Relaxed structures from a DFT study of Cr on Ga's site in GaAl7N8 (Cm)

They can include metastable forms and reference structures, such as a clean host or a free molecule. Learned potentials proposed many of the starting structures, and made any amorphous part.

A periodic cell (Al28CrGa3N32, charge +3), relaxed in DD-RSH-CAM:
64
Lattice="-5.0094 -6.2314 -5.3961 5.0094 -6.2314 5.3961 -5.0098 -6.2314 5.3975" pbc="T T T"
Al -5.034 -7.766 -2.631
N -4.391 -9.328 -1.857
Al -7.52 -9.353 -1.797
Al -2.5 -9.334 -1.815
N -4.413 -6.23 -1.792
Al -2.503 -6.229 -1.801
Al -2.5 -3.126 -1.814
N -6.868 -12.461 0.002
N -6.973 -9.359 0.004
Ga -5.003 -9.342 -0.007
N -1.904 -9.334 -0.005
N -1.951 -6.23 -0.007
Ga -0.005 -6.23 -0.003
N -1.904 -3.126 -0.004
N 0.543 -11.041 0.814
N 0.543 -1.418 0.814
Al -7.422 -10.923 0.892
N -4.359 -10.939 0.904
Al -2.494 -10.824 0.944
Al -2.506 -7.767 0.909
N 0.609 -7.84 0.926
N -4.402 -7.749 0.943
Al -2.506 -4.693 0.909
N 0.609 -4.619 0.925
N -6.917 -14.012 2.681
Al -4.998 -13.997 2.689
N -1.893 -14.024 2.704
N -6.916 -10.91 2.681
Al -4.997 -10.926 2.689
N -1.893 -10.899 2.703
Al -5.037 -7.859 2.684
N -1.912 -7.781 2.71
Al 0.005 -7.798 2.7
N -1.912 -4.679 2.71
Al 0.005 -4.662 2.7
Al -0.025 -10.925 2.766
N 0.619 -9.363 3.539
Al 2.502 -6.23 3.504
N -4.415 -15.565 3.59
N -4.39 -12.461 3.561
Al -2.505 -12.461 3.606
N -4.415 -9.357 3.59
Al -2.51 -9.338 3.598
Al -2.395 -6.23 3.615
N 0.626 -6.229 3.595
N -4.454 -6.23 3.76
Al -5.036 -15.52 5.345
Al -5.036 -9.402 5.345
N -1.911 -12.461 5.402
Al -0.005 -12.461 5.417
N -1.964 -9.332 5.399
Ga 0.006 -9.349 5.389
Al 0.046 -6.23 5.389
N 3.289 -6.229 5.394
Al -2.508 -14.022 6.291
Al -2.508 -10.901 6.291
N 0.607 -10.942 6.339
Al 2.516 -7.866 6.34
Al -2.412 -7.768 6.288
N 0.651 -7.752 6.3
N -1.896 -14.022 8.098
N -1.896 -10.901 8.098
Al -0.028 -10.832 8.081
Cr 0 -12.461 10.788

A periodic cell (Al28CrGa3N32, charge +2, net moment 1 μB), relaxed in DD-RSH-CAM:
64
Lattice="-5.0094 -6.2314 -5.3961 5.0094 -6.2314 5.3961 -5.0098 -6.2314 5.3975" pbc="T T T"
Al -5.022 -7.772 -2.656
N -4.387 -9.331 -1.854
Al -7.519 -9.352 -1.8
Al -2.493 -9.339 -1.81
N -4.412 -6.231 -1.796
Al -2.504 -6.23 -1.802
Al -2.496 -3.121 -1.811
Cr -10.001 -12.46 0.006
N -6.889 -12.461 0.005
N -6.972 -9.357 0.004
Ga -5.003 -9.342 -0.004
N -1.906 -9.337 -0.002
N -1.952 -6.23 -0.006
N -1.908 -3.122 -0.004
N 0.549 -10.978 0.835
N 0.558 -1.481 0.829
Al -7.455 -10.918 0.896
N -4.365 -10.94 0.905
Al -2.487 -10.858 0.929
Al -2.505 -7.775 0.908
N 0.609 -7.836 0.923
N -4.401 -7.749 0.94
Al -2.504 -4.684 0.907
N 0.61 -4.624 0.922
N -6.914 -14.014 2.686
Al -4.998 -14.003 2.688
N -1.891 -14.025 2.704
N -6.915 -10.909 2.684
Al -4.999 -10.918 2.689
N -1.893 -10.898 2.704
Al -0.014 -10.92 2.742
Al -5.028 -7.826 2.696
N -1.906 -7.782 2.708
Al 0.006 -7.792 2.701
N -1.904 -4.676 2.706
Al 0.007 -4.666 2.7
N 0.62 -9.36 3.541
Al 2.514 -6.228 3.545
N -4.415 -15.568 3.585
N -4.387 -12.461 3.557
Al -2.497 -12.462 3.602
N -4.417 -9.353 3.587
Al -2.511 -9.34 3.596
Al -2.434 -6.228 3.609
N 0.623 -6.229 3.598
N -4.412 -6.234 3.705
Al -5.029 -15.539 5.356
Ga -5.012 -12.461 5.393
N -1.908 -12.462 5.4
Al -0.001 -12.46 5.411
Al -5.03 -9.383 5.357
N -1.964 -9.334 5.4
Ga 0.005 -9.349 5.391
Al 0.03 -6.23 5.391
N 3.229 -6.23 5.396
Al -2.507 -14.019 6.296
Al -2.505 -10.903 6.296
N 0.609 -10.941 6.336
Al -2.447 -7.773 6.294
N 0.645 -7.752 6.301
Al 2.523 -7.832 6.326
N -1.898 -14.02 8.097
N -1.895 -10.903 8.097
Al -0.016 -10.864 8.092

A periodic cell (Al28CrGa3N32, charge +1, net moment 2 μB), relaxed in DD-RSH-CAM:
64
Lattice="-5.0094 -6.2314 -5.3961 5.0094 -6.2314 5.3961 -5.0098 -6.2314 5.3975" pbc="T T T"
Al -5.022 -7.792 -2.679
N -4.392 -9.35 -1.85
Al -2.495 -9.352 -1.809
N -4.422 -6.241 -1.8
Al -2.514 -6.241 -1.807
Al -2.495 -3.13 -1.81
N -6.974 -9.362 -0.001
Ga -5.013 -9.355 -0.006
N -1.912 -9.352 -0.002
Al -5.014 -6.241 0.006
N -1.961 -6.241 -0.006
Ga -0.009 -6.241 -0.006
N -1.912 -3.131 -0.003
Al -7.495 -10.92 0.899
N -4.385 -10.949 0.909
Al -2.496 -10.896 0.911
N 0.58 -10.943 0.88
N -4.405 -7.764 0.929
Al -2.509 -7.794 0.903
N 0.604 -7.84 0.92
Al -2.509 -4.688 0.904
N 0.605 -4.642 0.919
N 0.581 -1.54 0.881
N -6.917 -14.025 2.689
Al -5.007 -14.021 2.691
N -1.903 -14.036 2.701
N -6.917 -10.92 2.688
Al -5.007 -10.924 2.691
N -1.903 -10.91 2.7
Al -0.013 -10.921 2.716
Al -5.024 -7.819 2.697
N -1.909 -7.797 2.701
Al 0 -7.802 2.7
N -1.909 -4.685 2.702
Al 0 -4.68 2.698
N 0.618 -9.364 3.546
N -4.424 -15.583 3.59
Al -2.518 -15.591 3.591
N -4.392 -12.472 3.555
Al -2.498 -12.473 3.596
N -4.423 -9.362 3.589
Al -2.517 -9.354 3.592
N -4.416 -6.241 3.626
Al -2.47 -6.241 3.596
N 0.604 -6.241 3.596
Al 2.505 -6.241 3.57
Al -5.023 -15.572 5.377
N -1.913 -12.473 5.398
Al -5.023 -9.373 5.376
N -1.965 -9.352 5.395
Ga -0.004 -9.359 5.39
Cr -4.989 -6.242 5.393
N -1.906 -6.241 5.396
Al 0.009 -6.242 5.392
N 3.15 -6.241 5.393
Al -2.51 -14.029 6.296
N 0.605 -10.95 6.325
Al -2.51 -10.916 6.297
Al -2.484 -7.793 6.295
N 0.625 -7.765 6.306
Al 2.515 -7.818 6.307
N -1.905 -14.029 8.094
N -1.905 -10.915 8.094
Al -0.014 -10.895 8.092

A periodic cell (Al28CrGa3N32, net moment 3 μB), relaxed in DD-RSH-CAM:
64
Lattice="-5.0094 -6.2314 -5.3961 5.0094 -6.2314 5.3961 -5.0098 -6.2314 5.3975" pbc="T T T"
Al -5.017 -7.801 -2.685
N -4.39 -9.363 -1.838
Al -2.494 -9.358 -1.803
N -4.422 -6.241 -1.794
Al -2.519 -6.241 -1.802
Al -2.493 -3.124 -1.803
N -6.976 -9.361 -0.003
Ga -5.017 -9.368 -0.007
N -1.91 -9.36 -0.001
Al -0.004 -9.362 0.006
Al -5.011 -6.242 0.003
N -1.966 -6.241 0
Ga -0.011 -6.242 -0.003
N -1.91 -3.123 -0.001
Al -0.005 -3.119 0.005
N -4.395 -10.953 0.921
Al -7.515 -10.909 0.92
Al -2.492 -10.919 0.904
N -4.401 -7.779 0.901
Al -2.507 -7.807 0.9
N 0.61 -7.832 0.912
Al -2.508 -4.676 0.9
N 0.609 -4.65 0.911
N 0.607 -10.879 0.952
N 0.607 -1.602 0.951
N -6.909 -14.025 2.708
Al -5.007 -14.03 2.7
N -1.908 -14.035 2.706
N -6.908 -10.92 2.708
Al -5.007 -10.916 2.701
N -1.909 -10.91 2.706
Al -0.008 -10.913 2.712
Al -5.017 -7.805 2.673
N -1.898 -7.806 2.694
Al 0.004 -7.803 2.693
N -1.898 -4.674 2.694
Al 0.004 -4.68 2.692
N -4.382 -6.241 3.466
N -4.424 -15.594 3.597
Al -2.519 -15.59 3.59
N -4.391 -12.473 3.558
Al -2.494 -12.473 3.596
N -4.423 -9.352 3.596
Al -2.518 -9.354 3.59
N 0.62 -9.352 3.559
Al -2.489 -6.241 3.562
N 0.587 -6.241 3.594
Al 2.5 -6.241 3.587
N -1.911 -12.472 5.397
N -1.967 -9.352 5.393
Ga -0.008 -9.346 5.389
Cr -4.96 -6.241 5.372
N -1.941 -6.241 5.389
Al -0.007 -6.242 5.396
N 3.086 -6.241 5.387
Al -2.507 -14.027 6.296
Al -2.508 -10.917 6.296
N 0.608 -10.935 6.297
Al -2.505 -7.804 6.315
N 0.615 -7.761 6.317
Al 2.518 -7.794 6.299
N -1.908 -14.03 8.089
N -1.908 -10.915 8.09
Al -0.008 -10.909 8.068

A periodic cell (Al28CrGa3N32, charge -1, net moment 4 μB), relaxed in DD-RSH-CAM:
64
Lattice="-5.0094 -6.2314 -5.3961 5.0094 -6.2314 5.3961 -5.0098 -6.2314 5.3975" pbc="T T T"
Al -4.993 -7.804 -2.697
N -4.376 -9.362 -1.821
Al -2.482 -9.349 -1.8
N -4.413 -6.23 -1.797
Al -2.512 -6.23 -1.803
Al -2.483 -3.11 -1.799
N -6.938 -12.461 0.002
Al -5.002 -12.46 0.002
Ga -5.01 -9.354 -0.005
N -6.956 -9.339 -0.008
N -1.901 -9.344 0.003
Al -4.994 -6.23 0.004
N -1.959 -6.229 0.001
N -1.901 -3.114 0.003
Al -7.519 -10.885 0.92
N -4.407 -10.932 0.93
Al -2.502 -10.911 0.899
N -4.397 -7.773 0.899
Al -2.506 -7.794 0.903
N 0.614 -7.799 0.909
Al -2.506 -4.664 0.903
N 0.614 -4.662 0.91
N 0.654 -10.756 0.994
N 0.656 -1.704 0.992
N -6.893 -14.014 2.714
Al -4.999 -14.017 2.705
N -1.896 -14.025 2.704
N -6.894 -10.909 2.715
Al -4.999 -10.906 2.705
N -1.897 -10.898 2.704
Al 0.015 -10.888 2.701
Al -4.998 -7.778 2.688
N -1.882 -7.802 2.691
Al 0.013 -7.793 2.69
N -1.883 -4.658 2.691
Al 0.013 -4.667 2.691
N -4.339 -6.232 3.411
N -4.412 -15.577 3.592
Al -2.508 -15.579 3.591
N -4.375 -12.461 3.558
Al -2.476 -12.461 3.592
N -4.413 -9.347 3.592
Al -2.509 -9.344 3.59
N 0.632 -9.329 3.575
Al -2.489 -6.231 3.566
N 0.579 -6.23 3.585
Al 2.494 -6.229 3.596
Al -4.994 -15.58 5.409
Ga -5.014 -12.462 5.389
N -1.894 -12.462 5.398
N -1.946 -9.352 5.388
Al -4.993 -9.342 5.409
Ga -0.001 -9.337 5.392
N 2.973 -6.228 5.388
Al -2.504 -14.016 6.295
Al -2.504 -10.906 6.294
N 0.613 -10.919 6.297
Al -2.511 -7.806 6.315
N 0.602 -7.758 6.325
Al 2.509 -7.778 6.295
N -1.901 -14.017 8.088
N -1.9 -10.905 8.086
Al 0.012 -10.915 8.086
Cr 0.003 -12.453 10.778

A periodic cell (Al28CrGa3N32, charge -2, net moment 5 μB), relaxed in DD-RSH-CAM:
64
Lattice="-5.0094 -6.2314 -5.3961 5.0094 -6.2314 5.3961 -5.0098 -6.2314 5.3975" pbc="T T T"
Al -4.988 -7.792 -2.714
N -4.377 -9.359 -1.82
Al -2.486 -9.348 -1.8
N -4.412 -6.23 -1.785
Al -2.513 -6.23 -1.798
Al -2.486 -3.112 -1.8
N -6.86 -12.461 0.002
Al -4.93 -12.461 0.001
N -6.952 -9.339 -0.013
Ga -5.014 -9.349 -0.004
N -1.905 -9.34 0.005
Al -4.994 -6.229 0.013
N -1.959 -6.23 0.007
N -1.905 -3.12 0.006
Al -7.511 -10.909 0.907
N -4.416 -10.907 0.946
Al -2.511 -10.91 0.9
N -4.402 -7.773 0.904
Al -2.511 -7.793 0.911
N 0.61 -7.804 0.898
Al -2.511 -4.666 0.911
N 0.61 -4.655 0.898
N 0.696 -10.735 1.011
N 0.695 -1.724 1.01
N -6.89 -14.01 2.724
Al -5.002 -14.021 2.71
N -1.895 -14.026 2.705
N -6.89 -10.912 2.724
Al -5.002 -10.901 2.71
N -1.895 -10.897 2.705
Al 0.022 -10.899 2.682
Al -4.994 -7.763 2.713
N -1.874 -7.81 2.691
Al 0.013 -7.8 2.681
Al 0.014 -4.66 2.681
N -1.874 -4.649 2.691
N -4.284 -6.23 3.368
N -4.408 -15.573 3.593
Al -2.507 -15.578 3.591
N -4.371 -12.461 3.557
Al -2.472 -12.461 3.588
N -4.408 -9.349 3.593
Al -2.507 -9.345 3.591
N 0.632 -9.332 3.577
Al -2.473 -6.229 3.589
N 0.569 -6.23 3.55
Al 2.485 -6.23 3.593
Al -4.991 -15.613 5.409
Ga -5.013 -12.461 5.389
N -1.897 -12.461 5.398
N -1.943 -9.351 5.383
Al -4.991 -9.31 5.408
Ga -0.004 -9.342 5.392
N 2.786 -6.23 5.39
Cr 4.933 -6.229 5.358
Al -2.509 -14.024 6.291
Al -2.509 -10.898 6.291
N 0.608 -10.918 6.301
Al -2.502 -7.782 6.304
N 0.593 -7.784 6.342
Al 2.498 -7.781 6.296
N -1.904 -14.02 8.081
N -1.904 -10.902 8.081
Al 0.016 -10.928 8.11

A periodic cell (Al28CrGa3N32, charge -3, net moment 4 μB), relaxed in DD-RSH-CAM:
64
Lattice="-5.0094 -6.2314 -5.3961 5.0094 -6.2314 5.3961 -5.0098 -6.2314 5.3975" pbc="T T T"
Al -4.975 -7.798 -2.677
Al -7.511 -9.355 -1.813
N -4.375 -9.359 -1.783
Al -2.487 -9.346 -1.789
N -4.411 -6.231 -1.758
Al -2.514 -6.234 -1.785
Al -2.492 -3.107 -1.803
N -6.842 -12.461 0.006
N -2.235 -12.434 0.011
N -6.966 -9.346 -0.02
Ga -5.021 -9.33 0.039
N -1.911 -9.337 0.016
Al -5.007 -6.242 0.047
N -1.968 -6.24 0.018
Ga -0.008 -6.196 -0.007
N -1.975 -3.154 0.015
Al -7.527 -10.919 0.897
N -4.423 -10.915 0.938
Al -2.522 -10.896 0.912
Al -2.541 -7.793 0.938
N 0.591 -7.803 0.871
Al -2.523 -4.682 0.923
N 0.593 -4.605 0.873
N 0.664 -10.789 0.968
N -4.429 -7.765 0.969
N 0.753 -1.71 1.089
N -6.869 -14.011 2.742
Al -4.992 -14.023 2.709
N -1.887 -14.029 2.704
N -6.898 -10.921 2.718
Al -4.996 -10.921 2.699
N -1.865 -10.915 2.694
Al 0.034 -10.918 2.668
N -1.851 -7.811 2.695
Al 0.033 -7.796 2.665
N -1.848 -4.641 2.687
Al 0.032 -4.638 2.66
Al -5.053 -7.757 2.933
N -4.216 -6.157 3.347
N -4.332 -9.436 3.546
N 0.575 -6.223 3.539
N -4.405 -15.57 3.59
N -4.369 -12.475 3.553
Al -2.47 -12.46 3.58
Al -2.478 -9.364 3.581
N 0.624 -9.344 3.554
Al -2.432 -6.221 3.586
Al 2.504 -6.245 3.596
Al -5.048 -9.123 5.305
Cr -5.1 -6.372 5.261
Al -4.999 -15.616 5.405
N -1.912 -12.455 5.389
N -1.923 -9.347 5.38
Ga 0.011 -9.345 5.379
Al 0.096 -6.227 5.386
Al -2.531 -14.023 6.267
Al -2.535 -10.88 6.28
N 0.593 -10.917 6.298
Al -2.469 -7.783 6.317
N 0.599 -7.782 6.336
Al 2.514 -7.784 6.28
N -1.981 -14.029 8.034
N -1.905 -10.897 8.08
Al 0.019 -10.911 8.094
